Relaxed structures: WRu4Al3

One point defect at a time was put into WRu4Al3: Al vacancy (site 2 of 2); W vacancy; Al-on-W antisite. The perfect cell has 32 atoms. Its lattice was held, and the atoms relaxed.

A neutral Al vacancy (site 2 of 2) in WRu4Al3 (I4/mmm), 32-atom cell, relaxed in r2SCAN:
{"group": "I4mm", "cell": {"a": 6.028, "c": 24.065}, "sites": [["Al", "2a", 0, 0, 0.1239], ["Al", "2a", 0, 0, 0.3766], ["Al", "2a", 0, 0, 0.4975], ["Al", "2a", 0, 0, 0.6241], ["Al", "2a", 0, 0, 0.9991], ["Al", "4b", 0, 0.5, 0.1261], ["Al", "4b", 0, 0.5, 0.25], ["Al", "4b", 0, 0.5, 0.374], ["Ru", "8c", 0.2461, 0.2461, 0.8142], ["Ru", "8c", 0.2485, 0.2485, 0.9361], ["Ru", "8c", 0.249, 0.249, 0.1874], ["Ru", "8c", 0.2496, 0.2496, 0.5625], ["W", "2a", 0, 0, 0.2546], ["W", "2a", 0, 0, 0.7511], ["W", "4b", 0, 0.5, 0.498]]}

A neutral W vacancy in WRu4Al3 (I4/mmm), 32-atom cell, relaxed in r2SCAN:
{"group": "I4/mmm", "cell": {"a": 6.028, "c": 24.065}, "sites": [["Al", "4c", 0, 0.5, 0], ["Al", "4e", 0, 0, 0.126], ["Al", "4e", 0, 0, 0.2493], ["Al", "4e", 0, 0, 0.3776], ["Al", "8g", 0, 0.5, 0.1229], ["Ru", "16m", 0.2458, 0.2458, 0.0623], ["Ru", "16m", 0.2485, 0.2485, 0.313], ["W", "2b", 0, 0, 0.5], ["W", "4d", 0, 0.5, 0.25]]}

A neutral Al-on-W antisite in WRu4Al3 (I4/mmm), 32-atom cell, relaxed in r2SCAN:
{"group": "I4/mmm", "cell": {"a": 6.028, "c": 24.065}, "sites": [["Al", "2a", 0, 0, 0], ["Al", "4c", 0, 0.5, 0], ["Al", "4e", 0, 0, 0.1257], ["Al", "4e", 0, 0, 0.2499], ["Al", "4e", 0, 0, 0.3758], ["Al", "8g", 0, 0.5, 0.123], ["Ru", "16m", 0.249, 0.249, 0.0627], ["Ru", "16m", 0.2498, 0.2498, 0.3129], ["W", "2b", 0, 0, 0.5], ["W", "4d", 0, 0.5, 0.25]]}
